Relaxed surfaces of Sc2Co3Ga (R-3m)

Miller indices refer to the conventional cell with roughly a = 5.0 Å, c = 11.8 Å. A slab's termination, or an adsorbate's site, needn't be the most stable one. Unless it was free, the lattice is the bulk crystal's, which may come from another functional.

A (0001) slab (18 Co, 6 Ga and 12 Sc atoms, net moment 21.7 μB), relaxed in r2SCAN:
36
Lattice="4.9167 0 0 0 8.516 0 0 0 27.4244" pbc="T T F"
Ga 0 0 7.539
Sc 2.458 1.491 8.049
Sc 0 5.654 8.132
Co 0 1.45 9.526
Co 1.231 7.797 9.544
Co 3.685 7.797 9.544
Co 1.251 3.569 9.558
Co 3.666 3.569 9.558
Co 2.458 5.633 9.574
Sc 2.458 1.406 10.976
Sc 0 5.674 11.035
Ga 0 2.827 11.642
Ga 2.458 7.1 11.633
Sc 0 0.011 12.238
Sc 2.458 4.242 12.227
Co 2.458 0 13.712
Co 1.231 2.126 13.715
Co 3.686 2.126 13.715
Co 0 4.258 13.712
Co 1.231 6.39 13.71
Co 3.686 6.39 13.71
Sc 2.458 4.274 15.197
Sc 0 8.505 15.186
Ga 2.458 1.416 15.792
Ga 0 5.689 15.783
Sc 0 2.842 16.39
Sc 2.458 7.11 16.448
Co 2.458 2.883 17.85
Co 1.231 0.719 17.88
Co 3.685 0.719 17.88
Co 1.251 4.947 17.866
Co 3.666 4.947 17.866
Co 0 7.066 17.899
Sc 0 2.862 19.293
Sc 2.458 7.025 19.375
Ga 0 0 19.886

A (0001) slab (9 Co, 3 Ga and 6 Sc atoms, net moment 11.3 μB), relaxed in r2SCAN with the first 8 atoms held:
18
Lattice="4.9167 0 0 -2.4584 4.258 0 0 0 26.8117" pbc="T T F"
Sc 2.458 1.419 11.012
Ga 0 2.839 11.625
Sc 0 0 12.237
Co 2.458 0 13.712
Co -1.229 2.129 13.712
Co 1.229 2.129 13.712
Sc 0 0 15.187
Ga 2.458 1.419 15.8
Ga 0 0 7.57
Sc 2.458 1.419 8.017
Co 0 1.417 9.562
Co -1.231 3.549 9.562
Co 1.231 3.549 9.562
Sc 0 2.839 16.424
Co 1.211 0.699 17.894
Co 3.706 0.699 17.894
Co 2.458 2.86 17.894
Sc 0 2.839 19.28

A (01-15) slab (36 Co, 12 Ga and 24 Sc atoms, net moment 42.5 μB), relaxed in r2SCAN:
72
Lattice="8.5927 0 0 -2.8133 9.4224 0 0 0 27.854" pbc="T T F"
Co 2.214 3.227 7.838
Sc 6.872 2.045 8.182
Sc 5.424 6.752 8.272
Ga 4.542 3.917 8.396
Ga 3.196 8.654 8.438
Sc 3.739 1.069 8.573
Sc 2.294 5.866 8.566
Co 0.901 1.576 8.735
Co 0.208 3.896 8.722
Co -0.467 6.374 8.784
Co -1.132 8.545 8.799
Co 6.685 4.555 9.601
Co 5.299 9.288 9.653
Sc 2.505 3.315 10.375
Sc 1.095 8.025 10.456
Co 5.99 0.529 10.637
Co 5.305 2.845 10.632
Co 4.599 5.241 10.638
Co 3.901 7.561 10.647
Ga 1.754 0.529 10.761
Ga 0.341 5.232 10.753
Sc -0.48 2.43 10.88
Sc -1.847 7.14 10.906
Co 3.901 1.166 11.763
Co 2.496 5.876 11.758
Sc 5.431 9.318 12.649
Sc 6.841 4.609 12.651
Ga 6.071 1.815 12.813
Ga 4.669 6.523 12.821
Co 1.797 1.819 12.877
Co 1.093 4.177 12.874
Co 0.394 6.531 12.882
Co -0.309 8.886 12.885
Sc 3.885 3.733 12.986
Sc 2.492 8.433 13.023
Co -0.324 2.469 13.923
Co -1.725 7.181 13.931
Sc 4.052 1.217 14.831
Sc 2.659 5.917 14.868
Co 6.852 0.764 14.969
Ga 1.874 3.127 15.033
Co 6.149 3.12 14.972
Co 5.451 5.474 14.98
Ga 0.472 7.836 15.041
Co 4.746 7.831 14.977
Sc 1.113 0.332 15.205
Sc -0.298 5.041 15.203
Co 4.047 3.774 16.096
Co 2.643 8.484 16.091
Sc -0.202 2.511 16.948
Sc -1.57 7.22 16.974
Ga 6.202 4.419 17.101
Ga 4.79 9.122 17.093
Co 2.643 2.09 17.207
Co 1.944 4.41 17.216
Co 1.239 6.806 17.222
Co 0.553 9.121 17.217
Sc 5.448 1.626 17.398
Sc 4.038 6.335 17.479
Co 1.244 0.363 18.201
Co -0.142 5.096 18.253
Co 7.676 1.106 19.055
Co 7.01 3.277 19.07
Co 6.335 5.755 19.132
Co 5.642 8.075 19.119
Sc 4.25 3.785 19.288
Sc 2.804 8.582 19.281
Ga 3.348 0.997 19.416
Ga 2.001 5.734 19.458
Sc 1.12 2.899 19.582
Sc -0.329 7.605 19.672
Co 4.33 6.424 20.016

A (10-17) slab (42 Co, 14 Ga and 28 Sc atoms, net moment 52 μB), relaxed in r2SCAN:
84
Lattice="4.9167 0 0 0 21.5536 0 0 0 26.4464" pbc="T T F"
Co 2.458 2.056 7.556
Sc 0 8.533 7.796
Sc 2.458 19.553 7.895
Ga 0 5.748 8.264
Ga 2.458 16.725 8.339
Co 1.207 0.366 8.521
Co 3.709 0.366 8.521
Co 1.256 11.068 8.518
Co 3.66 11.068 8.518
Sc 0 2.849 8.621
Sc 2.458 13.847 8.736
Co 2.458 9.162 9.085
Sc 2.458 4.835 9.206
Sc 0 15.837 9.301
Co 0 20.059 9.256
Ga 0 12.847 9.715
Co 1.215 7.241 9.885
Co 3.702 7.241 9.885
Ga 2.458 1.972 10.01
Co 1.25 18.149 10.021
Co 3.667 18.149 10.021
Sc 0 9.834 10.451
Sc 2.458 20.642 10.626
Co 0 5.272 10.737
Sc 2.458 11.65 10.848
Co 2.458 16.143 10.78
Sc 0 0.894 11.087
Ga 2.458 8.727 11.514
Co 1.22 14.2 11.483
Co 3.697 14.2 11.483
Co 1.235 3.381 11.593
Co 3.682 3.381 11.593
Ga 0 19.555 11.704
Sc 2.458 5.858 12.029
Sc 0 16.705 12.133
Co 0 12.228 12.29
Co 2.458 1.432 12.479
Sc 0 7.666 12.625
Sc 2.458 18.479 12.84
Co 1.225 10.232 13.116
Co 3.692 10.232 13.116
Ga 0 4.852 13.223
Ga 2.458 15.629 13.223
Co 1.225 21.025 13.331
Co 3.692 21.025 13.331
Sc 2.458 12.778 13.606
Sc 0 2.037 13.821
Co 2.458 8.272 13.967
Co 0 19.029 14.156
Sc 0 14.553 14.314
Sc 2.458 3.845 14.417
Ga 0 11.702 14.742
Ga 2.458 0.977 14.933
Co 1.235 6.323 14.853
Co 3.682 6.323 14.853
Co 1.22 17.057 14.963
Co 3.697 17.057 14.963
Sc 0 8.81 15.36
Sc 2.458 19.607 15.599
Co 0 4.432 15.709
Co 2.458 15.114 15.667
Sc 2.458 10.615 15.821
Sc 0 21.423 15.995
Ga 2.458 7.732 16.437
Co 1.25 13.109 16.426
Co 3.667 13.109 16.426
Co 1.215 2.462 16.561
Co 3.702 2.462 16.561
Ga 0 18.41 16.731
Sc 0 15.42 17.145
Sc 2.458 4.868 17.24
Co 0 11.198 17.191
Co 2.458 0.542 17.361
Sc 2.458 17.41 17.711
Sc 0 6.854 17.825
Co 1.207 9.337 17.925
Co 3.709 9.337 17.925
Co 1.256 20.189 17.929
Co 3.66 20.189 17.929
Ga 2.458 14.532 18.107
Ga 0 3.955 18.183
Sc 2.458 11.704 18.552
Sc 0 1.17 18.65
Co 2.458 7.647 18.891
